Relaxed structures: amorphous Sn63Ga14W14Si9 oxide

A learned potential made each cell by melting and quenching, and DFT then relaxed it at 0 K.

A cell of the glass, with its volume free (Ga4O67Si3Sn20W5), relaxed in r2SCAN+rVV10:
99
Lattice="10.8931 0 0 0 10.8931 0 0 0 10.8931" pbc="T T T"
O 8.866 2.385 0.124
O 4.77 5.402 0.149
O 1.83 10.853 0.078
Ga 8.369 4.196 0.238
O 9.86 5.275 0.214
Si 6.194 6.164 0.405
O 7.152 10.499 0.403
O 3.309 2.448 0.633
O 0.578 2.77 0.591
O 4.822 9.926 0.636
Ga 10.284 1.34 0.824
O 10.749 8.579 1.032
O 1.424 5.257 1.128
O 3.125 7.335 1.148
Sn 3.392 0.319 1.239
O 6.957 4.89 1.172
O 6.226 7.414 1.374
Sn 5.196 3.436 1.478
Sn 10.849 6.671 1.563
Ga 6.321 9.246 1.633
Sn 1.938 3.395 1.943
O 4.923 1.372 2.215
O 10.621 0.586 2.422
O 3.672 4.413 2.415
O 8.018 8.941 2.398
O 7.845 0.776 2.714
O 9.403 5.915 2.748
O 2.266 1.589 2.752
Sn 3.137 6.415 2.936
O 2.94 10.084 2.882
O 6.365 3.033 3.065
O 1.238 7.15 3.103
O 0.478 3.86 3.302
Sn 9.39 10.224 3.259
W 6.281 0.993 3.48
O 5.688 10.105 3.472
Sn 8.188 7.261 3.585
O 4.611 7.538 3.771
O 9.919 8.365 3.832
W 2.005 0.481 4.255
O 8.648 3.796 4.261
O 6.764 5.764 4.27
Ga 4.029 9.284 4.291
O 0.771 10.111 4.508
W 10.25 4.482 4.567
O 2.509 5.387 4.558
Sn 6.63 3.796 4.934
Sn 0.645 7.93 4.921
O 8.993 0.055 5
O 7.344 8.244 5.044
O 6.407 1.634 5.127
O 3.498 0.075 5.163
O 4.655 3.932 5.22
O 10.402 6.171 5.229
O 1.466 1.787 5.34
O 2.582 8.323 5.293
Sn 5.823 7.084 5.504
Si 3.4 4.77 5.786
O 10.658 3.606 6.036
O 4.751 8.679 6.263
O 4.131 6.18 6.391
O 10.725 8.742 6.601
O 7.386 4.038 6.701
O 2.41 4.031 6.819
Sn 9.663 10.546 6.767
O 1.656 6.973 7.069
O 9.091 1.535 7.212
Sn 1.08 2.574 7.201
W 3.274 7.93 7.184
O 6.58 6.758 7.368
O 0.527 0.52 7.556
O 2.744 9.511 7.89
O 8.388 9.618 7.867
O 9.227 6.597 8.124
Sn 6.551 4.925 8.233
Sn 0.057 7.446 8.193
O 4.843 3.998 8.254
O 2.425 1.838 8.562
Sn 7.763 7.925 8.617
O 10.718 3.184 8.749
O 3.715 7.221 8.83
Sn 8.68 2.171 8.95
O 6.994 1.008 9.014
Sn 1.749 10.816 9.027
O 6.066 9.134 9.079
O 7.979 4.008 9.301
O 0.382 9.105 9.33
Sn 3.982 2.77 9.538
O 4.335 0.642 9.666
O 0.971 6.402 9.735
O 2.557 4.334 9.807
O 6.859 6.368 9.825
W 6.001 10.706 9.92
Sn 0.539 4.382 10.166
O 8.842 8.357 10.266
Sn 2.995 6.228 10.425
O 9.965 10.888 10.507
O 5.743 2.769 10.632
Si 10.128 9.267 10.564

A cell of the glass, with its volume free (Ga4O66Si3Sn21W4), relaxed in r2SCAN+rVV10:
98
Lattice="10.8301 0 0 0 10.8301 0 0 0 10.8301" pbc="T T T"
O 8.56 1.011 0.036
O 2.665 8.551 0.431
O 8.316 3.568 0.463
O 1.808 2.76 0.709
Sn 3.616 2.092 0.798
O 0.583 7.077 0.792
O 10.335 9.808 0.906
Sn 3.238 6.731 1.09
Si 8.792 2.106 1.175
O 7.074 6.161 1.275
O 7.559 8.78 1.388
Sn 6.565 4.103 1.555
O 0.323 4.731 1.571
O 10.305 2.2 1.693
O 4.939 3.07 1.818
Si 0.756 3.188 1.844
O 4.967 9.197 1.952
W 6.376 7.58 2.078
O 7.681 2.223 2.387
O 3.233 0.986 2.517
O 4.708 6.592 2.496
O 8.777 0.079 2.791
O 9.216 6.482 2.797
Sn 0.31 6.688 2.807
O 2.302 6.18 2.854
Sn 10.55 9.943 2.905
O 1.025 8.518 3.052
Ga 4.338 10.461 3.142
O 1.453 3.08 3.336
O 6.751 4.576 3.42
O 5.913 0.472 3.631
O 6.905 7.524 3.759
W 7.598 0.909 3.959
O 0.42 0.494 4.054
Sn 8.453 5.229 4.099
O 9.768 3.812 4.211
Sn 2.15 1.325 4.346
O 9.53 8.745 4.413
Sn 3.457 6.392 4.501
O 3.128 10.263 4.492
O 0.4 6.218 4.841
O 4.684 7.971 4.876
Sn 0.686 4.182 5.006
O 3.716 2.377 5.103
O 7.729 2.243 5.226
O 8.01 10.517 5.195
O 2.651 4.712 5.262
O 4.939 5.329 5.549
O 7.792 5.795 5.833
Sn 6.275 7.015 5.824
O 0.936 2.365 5.887
W 9.244 9.152 6.106
O 2.597 7.421 6.178
Sn 3.59 9.251 6.187
W 4.115 3.676 6.309
O 0.407 8.921 6.387
O 5.296 10.179 6.428
O 7.503 8.559 6.586
O 5.595 2.733 6.808
Sn 0.731 6.924 6.897
O 9.753 10.753 6.898
O 0.451 4.849 7.006
O 2.501 10.781 6.958
O 9.563 7.431 7.139
Sn 7.493 1.998 7.23
O 2.847 3.363 7.514
O 5.292 7.495 7.547
Ga 0.675 10.516 7.467
O 9.232 2.934 7.765
Sn 0.67 2.987 7.825
O 7.461 0.267 8.092
Sn 6.174 9.583 8.095
O 4.888 4.762 8.255
O 7.565 5.663 8.523
O 1.114 1.256 8.612
Ga 8.765 7.201 8.837
O 4.176 9.622 8.781
Ga 2.773 0.206 8.888
O 6.922 3.018 8.97
O 0.96 6.981 8.956
O 1.413 9.695 9.006
Sn 5.808 6.418 9.19
Si 5.404 3.614 9.318
Sn 8.71 4.154 9.336
O 7.136 8.103 9.283
O 0.016 3.735 9.597
O 9.548 8.833 9.56
O 4.372 2.487 9.765
O 9.528 5.903 9.994
O 6.268 10.265 10.276
Sn 0.688 5.457 10.397
Sn 0.639 8.67 10.444
O 5.773 4.688 10.537
O 3.309 0.328 10.705
O 2.689 5.348 10.673
Sn 8.269 9.905 10.718
O 5.004 7.4 10.819
Sn 4.462 9.47 10.79

A cell of the glass, with its volume free (Ga6O67Si3Sn20W4), relaxed in r2SCAN+rVV10:
100
Lattice="11.0677 0 0 0 11.0677 0 0 0 11.0677" pbc="T T T"
Sn 2.639 1.857 0.08
O 1.825 3.744 0.087
Sn 5.277 10.584 0.081
Sn 8.955 9.511 0.191
Sn 9.913 1.575 0.302
O 10.948 6.208 0.283
O 3.136 10.972 0.267
O 7.187 3.635 0.391
O 6.369 7.019 0.526
O 0.809 1.017 0.56
Sn 3.486 4.837 0.626
O 10.886 9.348 0.731
O 7.054 9.69 0.841
O 6.273 1.03 0.962
Ga 6.689 5.309 1.013
O 9.891 3.371 1.077
O 4.552 9.002 1.059
O 3.704 6.684 1.247
Ga 5.589 2.699 1.315
Sn 0.366 4.468 1.416
Sn 1.516 10.245 1.425
O 8.984 0.362 1.601
O 8.893 7.903 1.61
O 5.119 4.465 1.688
Sn 10.886 7.579 1.833
O 1.751 8.269 1.813
O 3.742 2.008 1.945
Sn 6.959 8.111 2.23
O 2.219 4.796 2.291
O 7.393 5.452 2.738
Sn 3.648 8.143 2.74
Sn 7.334 0.396 2.764
O 11.032 5.835 2.928
O 0.344 0.022 3.004
O 6.79 2.585 2.978
O 0.5 2.897 2.989
O 2.904 10.123 3.008
O 5.551 10.688 3.092
Sn 3.971 0.682 3.444
O 5.477 7.754 3.43
O 7.832 9.489 3.569
O 10.948 8.378 3.761
W 0.6 1.473 4.002
W 7.126 4.128 4.027
Sn 1.723 5.7 4.024
O 8.921 3.727 4.232
O 2.831 7.245 4.288
O 2.326 1.329 4.473
O 5.329 4.225 4.639
O 7.695 0.643 4.803
O 4.861 1.63 4.956
O 2.137 4.134 5.149
O 7.459 5.791 5.198
O 10.496 1.575 5.343
W 10.825 7.956 5.486
Sn 7.705 9.779 5.601
O 0.607 6.318 5.717
O 9.001 7.919 5.673
Sn 3.916 3.194 5.813
O 7.31 3.372 5.892
Ga 9.283 3.021 5.997
O 0.508 9.291 6.244
Sn 6.592 1.564 6.303
O 6.598 8.299 6.379
W 7.391 6.696 6.696
O 2.11 2.299 6.813
O 6.125 10.752 6.81
O 10.502 3.905 7.027
Sn 1.339 4.249 7.131
O 8.938 9.995 7.129
O 8.504 1.72 7.222
O 5.012 2.302 7.342
O 3.449 4.429 7.328
O 3.1 10.91 7.538
O 5.973 6.023 7.57
O 8.799 6.337 7.735
O 2.95 7.168 7.659
Si 2.089 1.052 7.913
Ga 4.207 5.898 8.047
Sn 9.681 0.41 8.098
Ga 4.786 10.513 8.108
O 0.537 0.637 8.154
O 0.223 7.592 8.501
O 1.35 5.371 8.789
Si 1.739 7.017 8.759
O 6.799 3.477 8.935
O 2.639 1.853 9.204
Ga 5.265 2.519 9.152
O 5.392 0.656 9.459
Sn 9.851 6.619 9.519
O 5.034 9.205 9.511
O 9.079 2.47 9.792
O 8.783 8.22 9.822
O 4.386 5.711 9.929
Si 7.996 3.682 9.994
O 8.661 5.149 10.08
O 2.37 7.658 10.112
O 9.498 11.059 10.059
Sn 4.332 7.637 10.648
O 4.4 2.984 10.748

A cell of the glass, with its volume free (Ga4O67Si3Sn20W5), relaxed in r2SCAN+rVV10:
99
Lattice="10.8991 0 0 0 10.8991 0 0 0 10.8991" pbc="T T T"
O 10.314 9.589 0.027
O 4.691 10.223 0.12
Sn 4.276 4.704 0.165
O 6.555 6.883 0.278
O 7.278 9.593 0.686
Sn 6.239 2.532 0.754
O 0.765 2.331 0.899
O 8.813 5.521 0.861
O 2.996 0.932 1.008
O 3.72 6.398 1
Sn 1.917 7.008 1.295
O 9.071 1.004 1.377
O 0.585 5.425 1.484
Sn 9.002 9.908 1.691
Ga 6.617 7.97 1.761
O 2.665 8.907 1.831
O 5.087 3.99 1.878
O 5.674 0.939 2.025
Sn 4.111 10.451 2.106
W 10.578 1.751 2.184
O 8.53 8.029 2.28
Sn 9.773 6.415 2.353
O 0.435 7.857 2.441
O 7.21 2.746 2.55
O 10.767 10.564 2.491
O 9.796 3.26 2.754
O 5.346 8.995 2.76
O 5.871 6.575 3.04
Sn 6.49 4.67 3.164
Sn 1.408 9.472 3.323
O 7.825 10.534 3.351
O 8.304 5.324 3.474
O 2.811 0.032 3.558
W 6.84 1.085 3.663
O 0.672 1.709 3.661
O 10.58 5.934 4.1
O 2.757 5.434 4.199
Ga 9.728 4.29 4.312
Sn 4.925 7.75 4.395
O 5.456 0.695 4.713
O 3.129 2.522 4.723
O 3.061 8.455 4.719
O 5.793 3.803 4.837
O 7.848 1.892 4.893
O 0.854 10.17 5.148
Sn 1.788 1.192 5.189
O 6.636 8.394 5.18
Sn 3.851 4.224 5.408
Sn 1.225 5.869 5.396
O 0.519 3.964 5.474
O 4.738 6.258 5.792
O 8.84 4.003 5.857
O 0.809 7.588 6.134
O 8.642 10.237 6.374
O 0.098 1.565 6.515
Sn 7.158 3.181 6.474
Sn 2.046 9.097 6.455
O 2.92 0.141 6.554
Sn 4.767 0.857 6.842
W 7.271 9.101 6.804
O 5.597 9.909 6.83
O 2.63 5.206 6.993
O 8.266 7.532 6.966
O 4.035 2.929 7.123
Sn 10.377 3.507 7.143
Ga 10.08 0.137 7.287
O 6.512 1.563 7.282
O 6.397 4.696 7.422
O 10.171 5.544 7.415
Ga 7.192 6.245 7.679
Sn 4.152 6.69 7.695
O 0.583 9.875 7.864
O 5.908 7.517 8.049
O 3.006 8.248 7.956
O 8.655 2.839 8.082
Sn 2.785 3.75 8.518
O 0.754 3.523 8.662
O 7.498 9.553 8.658
Si 9.912 6.309 8.783
O 10.187 7.917 8.834
O 4.766 0.365 8.908
O 9.611 0.652 9.015
O 2.528 1.808 9.082
O 4.197 5.227 9.089
O 8.289 6.034 9.27
Si 8.811 1.974 9.491
W 0.496 9.085 9.632
O 2.039 10.267 9.938
O 10.826 5.789 9.957
Sn 6.405 10.424 9.967
W 3.318 0.642 10.164
O 7.336 1.442 10.207
O 1.471 7.783 10.353
O 4.59 2.592 10.536
O 9.476 3.044 10.503
O 2.369 4.206 10.511
Sn 0.341 4.056 10.729
O 6.634 4.363 10.689
Si 7.576 5.706 10.774

A cell of the glass, with its volume free (Ga4O69Si3Sn21W5), relaxed in r2SCAN+rVV10:
102
Lattice="10.8012 0 0 0 10.8012 0 0 0 10.8012" pbc="T T T"
O 3.829 3.136 0.438
O 6.04 6.358 0.358
O 2.607 8.953 0.362
O 10.573 0.199 0.453
Sn 6.702 9.503 0.719
W 4.63 1.535 0.926
O 10.23 3.119 0.995
O 7.93 7.983 0.976
W 9.331 1.236 1.213
Sn 3.333 4.935 1.221
Ga 9.905 7.791 1.392
O 8.045 0.041 1.456
O 3.064 0.669 1.474
W 7.35 6.01 1.599
O 1.462 4.683 1.75
O 5.349 10.511 1.761
O 9.222 6.064 1.92
Si 0.549 3.454 2.148
O 6.793 4.402 2.221
O 3.767 6.561 2.158
O 0.822 7.227 2.223
Sn 2.667 8.184 2.249
O 1.413 2.125 2.326
O 5.318 2.2 2.411
O 1.439 9.856 2.673
Si 2.023 0.664 2.809
O 9.624 1.63 2.941
O 9.603 8.68 3.032
O 3.778 3.961 3.144
O 6.921 6.893 3.141
O 10.539 4.062 3.468
O 3.979 8.775 3.539
Ga 4.968 10.256 3.679
Sn 0.162 6.084 3.767
O 6.875 9.704 3.845
O 3.322 0.674 3.913
Sn 6.148 3.442 3.914
O 7.311 1.798 4.026
O 0.815 0.754 4.205
Sn 8.059 8.102 4.314
Ga 9.243 2.793 4.422
Sn 0.161 9.589 4.385
O 1.979 5.494 4.549
O 5.131 5.405 4.597
O 7.898 4.135 4.671
W 3.362 4.395 4.846
O 9.253 6.465 4.942
O 0.759 7.693 4.941
Sn 7.616 0.234 5.219
O 2.394 2.973 5.336
O 9.131 9.559 5.341
O 5.435 0.197 5.492
O 4.978 3.077 5.54
Sn 2.261 0.928 5.622
O 9.201 1.389 5.715
O 1.569 9.828 5.931
O 10.108 3.72 6.018
O 3.667 7.777 5.968
O 6.9 7.868 6.027
Sn 5.252 6.672 6.171
Sn 8.617 5.06 6.289
O 3.867 5.124 6.719
Sn 1.87 7.999 6.705
Si 5.1 0.451 7.077
O 1.034 1.407 7.108
O 6.735 5.103 7.063
O 3.518 0.89 7.156
O 7.279 10.636 7.198
Ga 5.308 3.6 7.349
Sn 10.05 2.176 7.362
O 5.846 1.795 7.78
O 1.455 6.266 7.794
O 0.017 8.501 7.88
Sn 6.812 8.812 8.036
O 9.428 5.306 8.072
O 5.055 9.941 8.063
O 5.474 7.217 8.18
O 8.356 2.912 8.271
O 3.069 3.269 8.302
O 9.47 0.508 8.518
O 2.865 8.477 8.497
Sn 3.043 5.211 8.599
Sn 2.138 1.664 8.795
O 8.061 7.401 8.778
Sn 10.443 6.811 8.907
Sn 7.466 1.171 9.014
O 5.153 4.545 8.978
O 0.277 2.781 9.093
Sn 6.67 5.877 9.196
O 1.617 10.589 9.248
Sn 10.575 9.935 9.371
W 3.52 9.557 9.744
O 7.45 10.01 9.69
O 3.73 0.654 9.872
Sn 9.592 3.933 9.95
O 10.773 5.501 10.31
O 2.987 5.944 10.356
O 5.098 8.901 10.378
O 7.958 4.989 10.517
O 10.418 8.277 10.47
O 6.035 1.406 10.563
O 8.469 2.105 10.622

A cell of the glass, with its volume free (Ga6O69Si3Sn21W4), relaxed in r2SCAN+rVV10:
103
Lattice="10.835 0 0 0 10.835 0 0 0 10.835" pbc="T T T"
O 1.117 7.319 0.098
O 10.216 9.6 0.228
O 4.633 10.692 0.242
O 3.688 7.485 0.275
W 2.671 6.05 0.632
O 6.703 1.631 0.717
O 7.26 4.105 0.667
O 1.054 1.494 0.819
Sn 7.602 6.129 0.835
Sn 6.601 10.442 0.936
Sn 10.046 0.618 1.098
O 1.243 4.411 1.132
O 3.968 4.75 1.065
Sn 10.238 7.63 1.091
Ga 3.653 9.228 1.052
O 9.565 5.665 1.401
O 9.453 2.602 1.888
O 5.406 9.118 1.886
O 8.341 10.676 2.008
O 3.537 1.831 2.241
Sn 7.462 2.845 2.238
O 7.67 7.583 2.193
Sn 10.571 4.146 2.437
O 2.467 6.484 2.396
O 2.456 9.691 2.417
Si 4.654 4.699 2.548
Sn 1.817 0.995 2.634
O 5.58 5.999 2.645
O 5.543 3.33 2.768
O 10.798 0.16 2.919
O 10.192 8.264 2.946
Sn 6.036 7.874 3.335
O 7.879 4.678 3.372
O 1.193 2.862 3.498
O 0.279 5.668 3.559
O 3.554 4.421 3.722
Sn 9.227 9.901 3.773
O 7.457 1.903 3.944
O 5.313 0.285 4.042
Sn 4.432 2.05 3.98
O 7.242 9.543 4.129
O 2.759 0.495 4.372
Sn 2.249 5.813 4.353
O 4.281 8.047 4.381
Ga 10.334 7.086 4.511
Sn 2.568 9.197 4.465
O 9.916 3.254 4.626
O 1.365 7.602 4.759
W 7.382 5.271 4.983
O 6.786 6.958 5.005
Si 0.664 3.144 5.067
Si 6.348 10.535 5.116
O 5.718 4.447 5.25
O 9.559 8.552 5.337
O 9.41 0.309 5.389
O 9.148 5.828 5.536
Sn 8.502 2.119 5.619
O 1.295 4.542 5.634
O 1.06 10.118 5.768
O 4.131 2.188 5.961
O 1.063 2.007 6.093
O 3.191 6.255 6.105
O 6.965 0.809 6.182
O 5.902 9.501 6.292
O 3.364 9.592 6.348
Sn 2.494 0.722 6.358
O 7.716 4.026 6.443
Sn 10.238 9.763 6.798
Sn 4.342 7.906 6.904
O 9.735 2.891 7.104
Sn 4.865 4.078 7.062
O 5.247 6.111 7.494
Sn 9.179 5.063 7.605
O 3.046 3.878 7.705
Sn 2.039 5.545 7.728
O 8.487 9.476 7.823
O 0.128 5.742 8.004
O 8.024 6.559 8.021
Sn 6.712 10.372 8.048
O 10.424 0.531 8.08
O 2.327 0.523 8.314
O 2.65 7.457 8.294
O 7.729 1.455 8.492
O 5.548 8.548 8.497
O 10.807 8.761 8.52
O 5.021 0.631 8.589
W 9.898 2.072 8.78
O 5.681 3.62 8.779
Ga 6.402 6.853 8.773
O 8.817 3.802 9.223
O 0.601 2.824 9.288
Ga 1.547 8.453 9.4
Ga 9.106 9.002 9.546
W 3.574 0.56 9.644
Sn 7.094 2.848 9.838
O 2.337 5.079 9.897
O 7.378 9.886 10.053
O 3.307 2.205 10.265
O 2.557 9.804 10.279
O 9.218 1.504 10.409
O 6.121 6.416 10.483
O 8.874 7.403 10.493
Ga 1.764 3.199 10.678
